Relaxed crystal structures

CrUS3 (Pnma), relaxed in r2SCAN:
{"group": "Pnma", "cell": {"a": 7.094, "b": 8.977, "c": 6.215}, "sites": [["U", "4c", 0.3866, 0.25, 0.0476], ["Cr", "4a", 0, 0, 0], ["S", "8d", 0.1816, 0.0569, 0.3284], ["S", "4c", 0.536, 0.25, 0.6328]]}

ScCrS2 (P-3m1), relaxed in r2SCAN:
{"group": "P-3m1", "cell": {"a": 3.594, "c": 6.248}, "sites": [["Sc", "1a", 0, 0, 0], ["Cr", "1b", 0, 0, 0.5], ["S", "2d", "1/3", "2/3", 0.2501]]}

Sc3Cr3S7 (R3), relaxed in r2SCAN:
{"group": "R3", "cell": {"a": 9.632, "c": 8.955}, "sites": [["Sc", "9b", 0.4224, 0.1395, 0], ["Cr", "9b", 0.5771, 0.8562, -0.002], ["S", "3a", 0, 0, 0.4954], ["S", "9b", 0.4312, 0.1402, 0.5052], ["S", "9b", 0.5808, 0.8662, 0.4918]]}

Cr2Pu2S5 (P21/m), relaxed in r2SCAN:
{"group": "P2_1/m", "cell": {"a": 6.912, "b": 8.797, "c": 6.424, "beta": 90.69}, "sites": [["Pu", "2e", 0.4128, 0.25, 0.0394], ["Pu", "2e", 0.8893, 0.25, 0.4595], ["Cr", "2a", 0, 0, 0], ["Cr", "2d", 0.5, 0, 0.5], ["S", "4f", 0.1811, 0.0505, 0.3128], ["S", "4f", 0.6993, 0.0456, 0.1777], ["S", "2e", 0.5216, 0.25, 0.6246]]}

CrThS3 (P21/m), relaxed in r2SCAN:
{"group": "P2_1/m", "cell": {"a": 3.967, "b": 8.709, "c": 6.189, "beta": 102.75}, "sites": [["Cr", "2a", 0, 0, 0], ["Th", "2e", 0.2612, 0.25, 0.5003], ["S", "2e", 0.8861, 0.25, 0.8384], ["S", "4f", 0.3216, 0.5576, 0.7138]]}

ScCrS3 (R-3), relaxed in r2SCAN:
{"group": "R-3", "cell": {"a": 6.227, "c": 17.037}, "sites": [["Cr", "3a", 0, 0, 0], ["Cr", "3b", 0, 0, 0.5], ["Sc", "6c", 0, 0, 0.3161], ["S", "18f", 0.3625, -0.0035, 0.2509]]}
